Relaxed surfaces of V6Fe7 (R-3m)

Miller indices refer to the conventional cell with roughly a = 4.7 Å, c = 24.9 Å. A slab's termination, or an adsorbate's site, needn't be the most stable one. Unless it was free, the lattice is the bulk crystal's, which may come from another functional.

A (0001) slab (14 Fe and 12 V atoms, net moment 15.7 μB), relaxed in r2SCAN with the first 12 atoms held:
26
Lattice="4.6941 0 0 -2.347 4.0652 0 0 0 29.8663" pbc="T T F"
V 0 0 11.919
V 2.347 1.355 11.959
V 0 2.71 13.055
Fe 1.178 0.68 14.19
Fe 3.516 0.68 14.19
Fe 2.347 2.705 14.19
V 0 2.71 15.676
Fe 0 0 16.137
V 2.347 1.355 16.598
Fe 0 1.36 18.083
Fe -1.169 3.385 18.083
Fe 1.169 3.385 18.083
V 0 0 7.55
Fe 2.347 1.355 7.578
V 0 2.71 8.306
Fe 1.18 0.681 9.695
Fe 3.514 0.681 9.695
Fe 2.347 2.703 9.695
V 0 2.71 10.879
V 2.347 1.355 19.218
V 0 0 20.318
V 0 2.71 20.297
V 2.347 1.355 21.577
Fe 0 1.357 22.527
Fe -1.172 3.387 22.527
Fe 1.172 3.387 22.527

A (0001) slab (14 Fe and 12 V atoms, net moment 15.6 μB), relaxed in r2SCAN with the first 12 atoms held:
26
Lattice="4.6941 0 0 -2.347 4.0652 0 0 0 30.2554" pbc="T T F"
Fe 0 2.71 11.498
V 0 0 11.959
Fe 2.347 0.005 13.445
Fe 1.178 2.03 13.445
Fe 3.516 2.03 13.445
V 0 0 14.579
V 2.347 1.355 15.676
V 0 2.71 15.716
V 0 0 16.813
Fe -1.169 2.035 17.947
Fe 1.169 2.035 17.947
Fe 0 4.06 17.947
V 0 0 7.422
V 0 2.71 7.408
V 2.347 1.355 8.108
Fe 0 1.347 9.564
Fe -1.18 3.391 9.564
Fe 1.18 3.391 9.564
V 2.347 1.355 10.948
V 0 0 19.396
Fe 2.347 1.355 19.914
V 0 2.71 20.292
Fe 1.159 0.669 21.857
Fe 3.535 0.669 21.857
Fe 2.347 2.727 21.857
V 0 2.71 23.021

A (10-11) slab (21 Fe and 18 V atoms, net moment 23.1 μB), relaxed in r2SCAN:
39
Lattice="4.6941 0 0 -2.347 8.5047 0 0 0 26.244" pbc="T T F"
Fe 0 1.8 7.354
V 2.347 3.544 7.653
V 2.347 0.386 7.811
V 0 4.226 8.635
Fe -1.173 6.411 8.596
Fe 1.173 6.411 8.596
Fe 2.347 8.493 8.965
Fe 1.182 2.056 9.424
Fe 3.512 2.056 9.424
V 2.347 4.409 9.991
V 0 8.249 10.507
Fe 2.347 6.863 10.714
V 0 5.701 10.932
V 0 3.456 11.314
Fe 2.347 2.341 11.468
V 0 0.875 11.697
V 2.347 4.827 12.486
Fe -1.178 7.131 12.747
Fe 1.178 7.131 12.747
Fe 2.347 0.648 13.122
Fe 1.17 2.669 13.497
Fe 3.525 2.669 13.497
V 0 4.973 13.758
V 0 0.42 14.547
Fe 0 7.459 14.776
V 2.347 6.344 14.93
V 2.347 4.1 15.312
Fe 0 2.938 15.53
V 2.347 1.551 15.737
V 0 5.391 16.253
Fe -1.165 7.744 16.82
Fe 1.165 7.744 16.82
Fe 0 1.307 17.279
Fe 1.175 3.389 17.648
Fe 3.52 3.389 17.648
V 2.347 5.574 17.609
V 2.347 0.91 18.433
V 0 6.256 18.591
Fe 2.347 8 18.891

A (01-12) slab (42 Fe and 36 V atoms, net moment 54.8 μB), relaxed in r2SCAN:
78
Lattice="4.6941 0 0 0 17.6452 0 0 0 26.166" pbc="T T F"
Fe 0 17.502 7.394
V 2.347 4.587 7.797
V 2.347 13.737 7.813
Fe 0 15.17 7.796
Fe 0 7.098 8.036
V 2.347 16.877 8.305
Fe 1.175 1.799 8.419
Fe 3.52 1.799 8.419
Fe 1.161 10.315 8.431
Fe 3.533 10.315 8.431
V 2.347 7.921 8.593
V 0 12.615 8.738
V 0 4.04 8.791
Fe 1.177 5.949 9.842
Fe 3.517 5.949 9.842
Fe 1.172 14.723 9.788
Fe 3.522 14.723 9.788
V 0 17.249 9.908
V 2.347 3.537 10.006
V 2.347 12.251 9.953
V 0 8.429 10.099
Fe 2.347 1.05 10.379
Fe 2.347 9.815 10.457
V 0 2.118 10.843
V 0 10.901 10.844
Fe 2.347 16.397 11.027
Fe 2.347 7.549 11.204
V 0 13.042 11.469
V 0 4.253 11.564
Fe 2.347 14.132 11.782
Fe 2.347 5.294 11.873
V 0 15.566 12.233
Fe 1.168 0.376 12.326
Fe 3.526 0.376 12.326
V 0 6.711 12.359
Fe 1.173 9.2 12.433
Fe 3.521 9.2 12.433
V 2.347 2.739 12.489
V 2.347 11.569 12.479
V 0 2.337 13.677
V 0 11.153 13.687
Fe 1.174 13.522 13.733
Fe 3.52 13.522 13.733
Fe 1.179 4.701 13.84
Fe 3.515 4.701 13.84
V 2.347 16.01 13.807
V 2.347 7.155 13.933
Fe 0 17.427 14.292
Fe 0 8.589 14.384
V 2.347 0.823 14.602
V 2.347 9.68 14.697
Fe 0 15.173 14.962
Fe 0 6.324 15.139
V 2.347 2.958 15.323
V 2.347 11.821 15.322
Fe 0 12.906 15.709
Fe 0 4.026 15.787
V 2.347 14.292 16.067
V 0 1.539 16.16
V 0 10.471 16.213
V 2.347 5.473 16.258
Fe 1.17 16.773 16.324
Fe 3.524 16.773 16.324
Fe 1.175 7.999 16.378
Fe 3.519 7.999 16.378
V 2.347 1.037 17.375
V 2.347 10.107 17.428
V 0 14.801 17.573
Fe 1.172 3.277 17.747
Fe 3.522 3.277 17.747
Fe 1.186 12.406 17.735
Fe 3.508 12.406 17.735
V 0 5.844 17.861
Fe 2.347 15.623 18.13
V 0 0.489 18.369
Fe 2.347 7.552 18.37
V 0 8.984 18.353
Fe 2.347 5.219 18.772

A (10-14) slab (21 Fe and 18 V atoms, net moment 22.5 μB), relaxed in r2SCAN:
39
Lattice="4.6941 0 0 0 9.9936 0 0 0 24.1674" pbc="T T F"
Fe 0 4.578 7.377
V 0 7.401 7.483
V 0 2.032 7.698
V 2.347 3.853 8.05
Fe 1.195 9.803 8.078
Fe 3.499 9.803 8.078
Fe 2.347 7.822 8.585
Fe 1.167 5.768 9.137
Fe 3.527 5.768 9.137
V 2.347 1.933 9.289
V 0 3.531 9.827
Fe 0 0.851 9.878
V 0 8.181 10.093
V 2.347 9.687 10.671
Fe 2.347 6.909 10.839
V 2.347 4.245 10.976
V 0 5.937 11.49
Fe 1.179 1.992 11.615
Fe 3.515 1.992 11.615
Fe 0 0 12.084
Fe 1.179 8.002 12.552
Fe 3.515 8.002 12.552
V 0 4.057 12.677
V 2.347 5.749 13.192
Fe 2.347 3.085 13.329
V 2.347 0.307 13.496
V 0 1.813 14.074
V 0 6.463 14.341
Fe 0 9.142 14.29
V 2.347 8.06 14.879
Fe 1.167 4.226 15.03
Fe 3.527 4.226 15.03
Fe 2.347 2.172 15.582
Fe 1.195 0.191 16.089
Fe 3.499 0.191 16.089
V 2.347 6.14 16.117
V 0 7.962 16.47
V 0 2.593 16.685
Fe 0 5.415 16.79

A (11-20) slab (35 Fe and 30 V atoms, net moment 44.4 μB), relaxed in r2SCAN:
65
Lattice="8.1304 0 0 2.7101 8.396 0 0 0 26.2869" pbc="T T F"
Fe 7.694 1.437 7.285
Fe 3.147 6.959 7.285
Fe 5.43 2.023 8.302
Fe 5.41 6.373 8.302
Fe 4.065 0 8.37
V 1.393 0.45 8.582
V 1.388 3.242 8.571
V 6.829 4.115 8.556
V 4.012 4.281 8.556
V 9.453 5.154 8.571
V 9.447 7.946 8.582
Fe 7.45 1.932 9.543
Fe 3.434 1.953 9.511
Fe 7.406 6.443 9.511
Fe 3.391 6.464 9.543
Fe 0 0 10.827
V 5.386 0.498 10.828
Fe 1.38 1.936 10.781
V 5.423 3.103 10.812
V 5.418 5.293 10.812
Fe 9.461 6.46 10.781
V 5.454 7.898 10.828
V 2.703 4.18 10.871
V 8.137 4.216 10.871
Fe 3.391 1.933 11.955
Fe 7.454 1.958 11.966
Fe 3.387 6.438 11.966
Fe 7.45 6.463 11.955
Fe 4.065 0 13.143
V 1.363 0.436 13.143
Fe 5.429 1.941 13.143
V 1.367 3.076 13.143
V 4.087 4.207 13.143
V 6.754 4.189 13.143
V 9.473 5.32 13.143
Fe 5.411 6.455 13.143
V 9.478 7.96 13.143
Fe 3.391 1.933 14.332
Fe 7.454 1.958 14.321
Fe 3.387 6.438 14.321
Fe 7.45 6.463 14.332
V 2.703 4.18 15.416
V 8.137 4.216 15.416
Fe 0 0 15.46
V 5.386 0.498 15.459
Fe 1.38 1.936 15.506
V 5.423 3.103 15.475
V 5.418 5.293 15.475
Fe 9.461 6.46 15.506
V 5.454 7.898 15.459
Fe 7.45 1.932 16.744
Fe 3.391 6.464 16.744
Fe 3.434 1.953 16.776
Fe 7.406 6.443 16.776
V 1.393 0.45 17.705
V 1.388 3.242 17.716
V 6.829 4.115 17.73
V 4.012 4.281 17.73
V 9.453 5.154 17.716
V 9.447 7.946 17.705
Fe 4.065 0 17.917
Fe 5.43 2.023 17.985
Fe 5.41 6.373 17.985
Fe 7.694 1.437 19.002
Fe 3.147 6.959 19.002

A (1 0 -1 10) slab (35 Fe and 30 V atoms, net moment 36 μB), relaxed in r2SCAN with the first 21 atoms held:
65
Lattice="4.6941 0 0 0 15.941 0 0 0 25.0358" pbc="T T F"
V 2.347 15.47 10.613
Fe 1.169 1.852 10.718
Fe 3.525 1.852 10.718
V 0 13.719 10.866
Fe 2.347 10.236 11.332
Fe 0 6.911 11.562
Fe 2.347 3.586 11.792
V 0 0.103 12.259
Fe 1.169 11.97 12.407
Fe 3.525 11.97 12.407
V 2.347 14.294 12.511
V 0 9.458 12.598
V 2.347 7.82 12.668
V 0 2.985 12.754
Fe 1.178 5.308 12.859
Fe 3.516 5.308 12.859
V 2.347 1.234 13.007
Fe 0 13.692 13.474
Fe 2.347 10.367 13.703
Fe 0 7.042 13.933
V 2.347 3.559 14.4
Fe 0 0.335 7.319
Fe 2.347 12.319 7.482
Fe 1.18 5.027 8.076
Fe 3.514 5.027 8.076
V 2.347 7.491 8.138
V 0 9.184 8.184
V 2.347 0.788 8.416
V 0 12.05 8.355
V 0 2.579 8.472
Fe 1.18 14.293 8.482
Fe 3.514 14.293 8.482
V 2.347 10.398 8.848
Fe 0 6.736 9.109
Fe 2.347 3.374 9.268
Fe 0 0.097 9.629
V 2.347 12.664 10.148
Fe 1.187 8.483 10.248
Fe 3.507 8.483 10.248
V 0 10.902 10.343
V 2.347 5.933 10.499
V 0 4.392 10.557
Fe 1.178 15.442 14.535
Fe 3.516 15.442 14.535
V 0 1.874 14.555
V 2.347 12.883 14.693
V 0 11.353 14.761
V 2.347 6.381 14.924
Fe 1.159 8.801 15.019
Fe 3.535 8.801 15.019
V 0 4.659 15.102
Fe 2.347 1.205 15.763
Fe 0 13.877 15.979
Fe 2.347 10.561 16.154
V 0 6.893 16.426
V 0 0.546 16.653
Fe 1.162 3.01 16.732
Fe 3.532 3.01 16.732
V 2.347 14.722 16.748
V 2.347 5.251 16.903
V 2.347 8.117 17.077
V 0 9.814 17.127
Fe 1.167 12.262 17.201
Fe 3.527 12.262 17.201
Fe 0 4.938 17.77

A (10-17) slab (28 Fe and 24 V atoms, net moment 28.8 μB), relaxed in r2SCAN with the first 20 atoms held:
52
Lattice="4.6941 0 0 -2.347 12.6676 0 0 0 24.8418" pbc="T T F"
Fe 2.347 6.58 10.486
Fe 0 9.895 10.821
V 0 0.74 10.95
V 2.347 2.508 10.997
Fe 1.169 4.78 11.492
Fe 3.525 4.78 11.492
V 0 7.289 11.729
V 2.347 8.914 11.937
Fe -1.178 11.423 12.173
Fe 1.178 11.423 12.173
V 2.347 1.028 12.669
V 0 2.796 12.716
Fe 2.347 6.308 12.844
Fe 0 9.624 13.18
Fe 0 0.272 13.515
V 2.347 3.784 13.644
V 0 5.552 13.691
Fe -1.178 7.824 14.187
Fe 1.178 7.824 14.187
V 2.347 10.333 14.423
V 0 7.486 7.371
Fe 0 12.644 7.397
V 2.347 9.383 7.587
Fe 0 4.177 7.864
Fe 2.347 6.449 8.016
V 2.347 12.255 8.208
V 0 10.474 8.397
Fe 1.177 1.79 8.673
Fe 3.517 1.79 8.673
V 2.347 4.205 9.081
Fe -1.168 8.33 9.387
Fe 1.168 8.33 9.387
V 0 5.861 9.463
V 2.347 10.745 9.937
Fe 0 3.274 10.077
V 0 12.506 10.057
V 0 11.908 14.582
Fe 1.179 1.81 14.863
Fe 3.515 1.81 14.863
V 2.347 5.729 15.345
V 0 4.099 15.366
Fe 0 9.341 15.614
Fe 0 0.028 16.025
V 0 6.823 16.191
Fe 2.347 3.28 16.398
V 2.347 8.358 16.512
V 2.347 0.699 16.924
Fe -1.188 10.854 16.916
Fe 1.188 10.854 16.916
V 0 2.506 17.144
Fe 1.184 5.088 17.49
Fe 3.511 5.088 17.49

A (01-15) slab (28 Fe and 24 V atoms, net moment 31.1 μB), relaxed in r2SCAN:
52
Lattice="4.6941 0 0 2.347 10.7888 0 0 0 26.8748" pbc="T T F"
Fe 1.178 4.498 7.294
Fe 3.516 4.498 7.294
V 2.347 7.537 7.776
V 4.694 1.991 8.008
Fe 4.694 8.943 8.317
V 4.694 6.316 8.414
Fe 2.347 0.514 8.467
Fe 2.347 2.971 8.729
V 2.347 10.132 9.338
V 2.347 5.424 9.395
V 4.694 3.864 9.649
Fe 3.518 7.769 10.077
Fe 5.87 7.769 10.077
Fe 1.181 1.616 10.365
Fe 3.513 1.616 10.365
V 4.694 5.585 11.078
V 4.694 10.019 11.111
V 2.347 3.794 11.379
Fe 2.347 6.449 11.712
Fe 2.347 8.826 11.838
Fe 4.694 0.405 11.993
V 4.694 2.946 12.353
V 4.694 7.636 12.641
V 2.347 1.296 12.722
Fe 1.179 5.152 13.288
Fe 3.515 5.152 13.288
Fe 3.527 9.921 13.587
Fe 5.862 9.921 13.587
V 2.347 2.988 14.153
V 2.347 7.437 14.234
V 4.694 1.338 14.521
Fe 4.694 3.879 14.882
Fe 4.694 6.247 15.037
Fe 4.694 8.624 15.163
V 2.347 0.49 15.496
V 2.347 5.054 15.764
V 2.347 9.488 15.796
Fe 1.181 2.668 16.51
Fe 3.513 2.668 16.51
Fe 3.523 7.304 16.798
Fe 5.865 7.304 16.798
V 4.694 0.42 17.225
V 4.694 4.941 17.537
V 4.694 9.649 17.48
Fe 2.347 1.313 18.146
Fe 2.347 3.77 18.408
V 2.347 8.757 18.46
Fe 2.347 6.129 18.557
V 4.694 2.293 18.867
V 4.694 7.536 19.099
Fe 3.525 10.575 19.58
Fe 5.864 10.575 19.58

A (01-18) slab (35 Fe and 30 V atoms, net moment 36.4 μB), relaxed in r2SCAN with the first 24 atoms held:
65
Lattice="4.6941 0 0 0 13.7117 0 0 0 26.5407" pbc="T T F"
V 2.347 1.487 11.413
V 0 13.456 11.376
Fe 0 5.017 11.552
Fe 1.169 11.152 11.725
Fe 3.525 11.152 11.725
V 2.347 8.637 11.793
Fe 0 7.284 12.258
V 2.347 5.93 12.724
Fe 1.169 3.415 12.792
Fe 3.525 3.415 12.792
Fe 0 9.551 12.965
V 0 1.112 13.141
V 2.347 13.081 13.104
V 2.347 10.242 13.865
V 0 11.985 13.902
Fe 2.347 1.803 14.041
Fe 1.178 7.938 14.214
Fe 3.516 7.938 14.214
V 0 5.423 14.282
Fe 2.347 4.07 14.748
V 0 2.716 15.213
Fe 1.178 0.201 15.282
Fe 3.516 0.201 15.282
Fe 2.347 6.337 15.454
Fe 0 12.7 7.319
Fe 1.13 10.151 7.722
Fe 3.564 10.151 7.722
Fe 0 2.483 7.92
V 0 7.637 8.03
V 2.347 12.407 7.973
V 2.347 5.743 8.348
V 2.347 2.867 8.779
Fe 2.347 8.276 8.838
V 0 4.608 9.039
Fe 1.147 0.642 9.09
Fe 3.548 0.642 9.09
V 0 11.844 9.478
Fe 2.347 10.473 9.752
Fe 1.167 6.678 10.246
Fe 3.527 6.678 10.246
V 0 9.174 10.313
Fe 2.347 12.809 10.507
V 0 2.525 10.64
V 2.347 4.251 10.616
V 0 9.902 15.555
V 2.347 11.558 15.551
V 0 7.117 16.383
V 2.347 8.837 16.365
Fe 0 12.279 16.539
V 2.347 2.169 16.717
Fe 1.179 4.691 16.742
Fe 3.515 4.691 16.742
Fe 0 0.885 17.268
V 2.347 13.14 17.601
Fe 1.192 10.69 17.869
Fe 3.502 10.69 17.869
V 2.347 6.752 17.957
Fe 0 3.123 18.13
V 0 8.495 18.218
V 0 5.625 18.668
V 2.347 3.787 18.946
Fe 2.347 8.853 19.073
V 0 12.651 19.073
Fe 1.202 1.293 19.221
Fe 3.492 1.293 19.221

A (20-25) slab (42 Fe and 36 V atoms, net moment 49.5 μB), relaxed in r2SCAN:
78
Lattice="4.6941 0 0 -2.347 18.1074 0 0 0 25.0341" pbc="T T F"
V 0 11.212 7.495
Fe 1.208 0.636 7.557
Fe 3.486 0.636 7.557
V 2.347 6.857 7.579
Fe 2.347 9.559 7.598
V 0 3.024 7.652
Fe 0 5.664 7.743
Fe -1.16 14.277 7.821
Fe 1.16 14.277 7.821
Fe 0 16.563 7.758
V 0 8.336 8.335
V 2.347 12.192 8.345
V 2.347 4.491 8.372
V 2.347 16.648 8.872
V 2.347 2.528 9.151
Fe 0 1.311 9.467
Fe -1.157 10.351 9.638
Fe 1.157 10.351 9.638
V 0 12.709 9.619
Fe 2.347 8.336 9.732
Fe 0 15.262 9.691
Fe 1.157 6.268 9.796
Fe 3.537 6.268 9.796
V 0 3.967 10.015
V 0 18.013 10.068
V 2.347 14.237 10.214
V 2.347 12.155 11.146
V 0 8.375 11.202
V 2.347 4.407 11.274
Fe 1.182 2.057 11.411
Fe 3.512 2.057 11.411
Fe 2.347 18.103 11.452
Fe 0 11.087 11.571
Fe -1.173 16.05 11.57
Fe 1.173 16.05 11.57
Fe 2.347 7.013 11.716
V 0 13.733 11.929
V 0 5.953 12.123
V 2.347 9.728 12.098
V 2.347 0.086 12.936
V 0 3.861 12.912
V 2.347 14.189 13.106
Fe 2.347 2.801 13.318
Fe -1.174 11.871 13.464
Fe 1.174 11.871 13.464
Fe 2.347 16.835 13.463
Fe 1.182 7.757 13.623
Fe 3.512 7.757 13.623
Fe 0 9.818 13.582
V 0 1.439 13.832
V 2.347 5.407 13.76
V 0 15.767 13.888
V 0 13.684 14.82
V 0 5.848 15.019
V 2.347 9.908 14.966
Fe 1.157 3.546 15.238
Fe 3.537 3.546 15.238
Fe 2.347 1.478 15.302
Fe 2.347 12.66 15.343
V 2.347 15.213 15.415
Fe -1.19 17.57 15.396
Fe 1.19 17.57 15.396
Fe 0 8.503 15.567
V 2.347 7.286 15.883
V 0 11.274 16.162
V 0 1.478 16.699
V 2.347 5.324 16.662
V 0 15.73 16.689
Fe -1.187 13.644 17.213
Fe 1.187 13.644 17.213
Fe 0 4.15 17.291
Fe 2.347 11.359 17.276
Fe 2.347 0.255 17.436
V 0 6.79 17.382
V 2.347 2.957 17.455
Fe 1.208 9.178 17.478
Fe 3.486 9.178 17.478
V 2.347 16.709 17.539

A (11-26) slab (35 Fe and 30 V atoms, net moment 45.4 μB), relaxed in r2SCAN with the first 25 atoms held:
65
Lattice="8.1304 0 0 2.7101 9.6191 0 0 0 24.398" pbc="T T F"
V 1.355 1.203 10.418
Fe 4.07 6.737 10.823
Fe 5.415 2.193 10.972
V 8.13 7.727 11.377
V 1.355 3.49 11.697
Fe 6.095 6.166 11.844
Fe 6.775 3.892 11.922
Fe 2.03 6.162 11.851
V 2.71 8.719 11.932
V 5.42 8.685 11.912
Fe 3.39 1.623 11.993
Fe 7.455 1.619 12
V 4.065 4.295 12.147
V 5.42 0.057 12.467
Fe 8.135 5.591 12.872
Fe 1.35 1.048 13.021
V 4.065 6.582 13.426
V 5.42 2.345 13.746
Fe 2.03 5.021 13.893
Fe 6.095 5.017 13.9
Fe 3.39 0.473 14.049
Fe 7.455 0.477 14.041
Fe 2.71 2.747 13.971
V 9.485 7.539 13.961
V 6.775 7.574 13.98
V 5.437 0.244 7.503
Fe 10.362 8.418 7.613
Fe 5.864 8.489 7.632
Fe 7.427 3.828 7.663
V 9.383 5.796 7.715
Fe 3.688 4.161 7.81
Fe 6.515 5.963 7.87
V 8.124 1.306 7.983
V 2.783 1.421 7.99
V 4.021 6.666 8.198
V 5.452 2.129 8.435
Fe 8.106 7.834 8.594
Fe 1.376 3.404 8.737
V 4.054 8.968 9.415
V 5.429 4.566 9.649
Fe 6.102 7.308 9.743
Fe 2.706 5.045 9.816
Fe 10.124 7.34 9.762
V 4.079 0.205 9.948
V 6.767 0.173 9.922
Fe 3.392 2.794 9.927
Fe 7.492 2.815 9.898
V 8.099 5.433 10.15
V 8.127 3.182 14.199
V 4.077 8.533 14.518
Fe 4.074 4.453 15.013
Fe 8.131 9.485 15.134
V 8.142 5.531 15.482
V 1.263 1.186 15.891
V 2.649 6.409 15.912
V 5.475 6.427 15.889
Fe 6.76 1.638 16.057
V 4.065 1.988 16.095
Fe 2.079 3.783 16.063
Fe 6.095 3.898 16.073
Fe 10.133 8.884 16.164
Fe 6.113 9.007 16.217
V 8.098 7.3 16.376
Fe 8.182 3.255 17.017
Fe 4.077 8.327 17.037

A (02-21) slab (42 Fe and 36 V atoms, net moment 54.8 μB), relaxed in r2SCAN with the first 28 atoms held:
78
Lattice="4.6941 0 0 -2.347 16.8466 0 0 0 26.3768" pbc="T T F"
V 0 12.315 10.993
Fe 0 16.52 11.332
V 2.347 3.877 11.671
V 2.347 8.501 12.044
Fe 1.169 1.559 12.166
Fe 3.525 1.559 12.166
Fe 0 9.983 12.159
V 2.347 11.113 12.255
V 2.347 13.339 12.435
Fe 1.178 6.047 12.524
Fe 3.516 6.047 12.524
Fe 0 14.47 12.531
V 2.347 15.951 12.646
V 0 3.729 13.019
Fe 0 7.933 13.358
V 0 12.137 13.697
V 0 16.761 14.07
Fe 0 1.396 14.185
Fe -1.178 9.818 14.192
Fe 1.178 9.818 14.192
V 2.347 2.526 14.281
V 2.347 4.752 14.461
Fe -1.169 14.307 14.55
Fe 1.169 14.307 14.55
Fe 0 5.883 14.557
V 2.347 7.365 14.672
V 2.347 11.988 15.045
Fe 2.347 16.193 15.384
Fe 2.347 16.762 7.369
V 0 4.16 7.821
Fe 2.347 10.274 7.992
Fe 1.167 1.902 8.063
Fe 3.527 1.902 8.063
V 0 8.846 8.193
V 0 11.645 8.316
Fe 1.161 6.351 8.373
Fe 3.533 6.351 8.373
V 0 13.514 8.448
Fe 2.347 14.732 8.411
V 0 16.316 8.548
V 2.347 4.03 9.065
Fe 2.347 8.239 9.214
V 2.347 12.468 9.541
V 0 0.229 10.048
Fe 2.347 1.72 10.105
Fe -1.171 10.145 10.119
Fe 1.171 10.145 10.119
V 0 2.887 10.272
V 0 5.09 10.417
Fe 2.347 6.239 10.477
Fe -1.173 14.64 10.465
Fe 1.173 14.64 10.465
V 0 7.682 10.708
V 0 3.559 15.673
V 0 8.18 16.01
Fe 1.189 1.221 16.289
Fe 3.505 1.221 16.289
Fe 2.347 9.649 16.255
V 0 10.755 16.314
V 0 12.953 16.452
Fe 1.175 5.715 16.607
Fe 3.519 5.715 16.607
Fe 2.347 14.149 16.613
V 0 15.576 16.614
V 2.347 3.346 17.129
Fe 2.347 7.648 17.511
V 2.347 11.915 17.655
V 2.347 16.44 17.959
Fe 2.347 0.418 18.33
V 0 2.368 18.267
V 0 4.204 18.367
Fe -1.159 9.568 18.366
Fe 1.159 9.568 18.366
V 0 7.026 18.53
Fe 2.347 5.594 18.726
Fe -1.129 14.253 18.657
Fe 1.129 14.253 18.657
V 0 11.879 18.854

A (11-23) slab (35 Fe and 30 V atoms, net moment 45.7 μB), relaxed in r2SCAN with the first 23 atoms held:
65
Lattice="8.1304 0 0 -1.3551 8.7179 0 0 0 25.462" pbc="T T F"
V 6.775 2.128 10.789
V 4.065 2.167 10.8
V 1.355 3.223 11.095
Fe 2.03 8.38 11.323
Fe 6.095 8.382 11.315
Fe 5.415 4.316 11.401
V 1.355 5.747 11.801
Fe 6.775 6.19 11.925
V 4.065 6.634 12.049
Fe 0.005 8.065 12.449
Fe 3.39 4.001 12.527
Fe 7.455 3.999 12.535
V 5.42 0.44 12.754
V 2.71 1.496 13.05
V 0 1.535 13.06
V 5.42 2.591 13.356
Fe 6.095 7.748 13.583
Fe 2.03 7.75 13.575
Fe 1.35 3.684 13.661
V 5.42 5.115 14.061
Fe 2.71 5.559 14.185
V 0 6.002 14.309
Fe 4.07 7.433 14.709
V 1.179 6.998 7.426
Fe 6.445 7.246 7.518
V 3.941 8.017 7.739
Fe 1.327 0.531 7.802
Fe -0.77 5.122 7.814
Fe 3.768 5.535 7.907
V 5.452 1.854 8.35
V 2.775 2.812 8.618
V -0.014 2.761 8.655
Fe 3.354 0.345 8.921
Fe 7.438 0.309 8.942
V 5.456 3.689 8.949
Fe 1.377 4.949 8.935
V 5.438 6.344 9.576
Fe 2.68 6.825 9.618
V -0.047 7.299 9.853
Fe -0.632 4.685 10.214
Fe 3.378 4.663 10.225
Fe 4.056 8.716 10.179
V 1.362 1.09 10.464
Fe 3.371 3.373 14.827
Fe 7.456 3.405 14.81
V 0.016 8.571 15.002
V 6.756 0.872 15.215
V 4.065 0.94 15.254
V 1.363 1.941 15.607
Fe 1.996 7.079 15.93
Fe 6.13 7.083 15.866
Fe 5.404 3.085 15.984
V 1.316 4.493 16.384
V 4.116 5.414 16.482
Fe 6.799 4.928 16.577
Fe 7.537 2.662 17.091
Fe 3.293 2.947 17.201
Fe 0.013 6.824 17.198
V 4.037 8.131 17.152
V 8.062 0.249 17.446
V 2.751 0.28 17.447
V 5.341 1.408 17.633
Fe 2.357 6.017 18.004
Fe 5.71 6.423 18.135
Fe 1.364 2.173 18.307
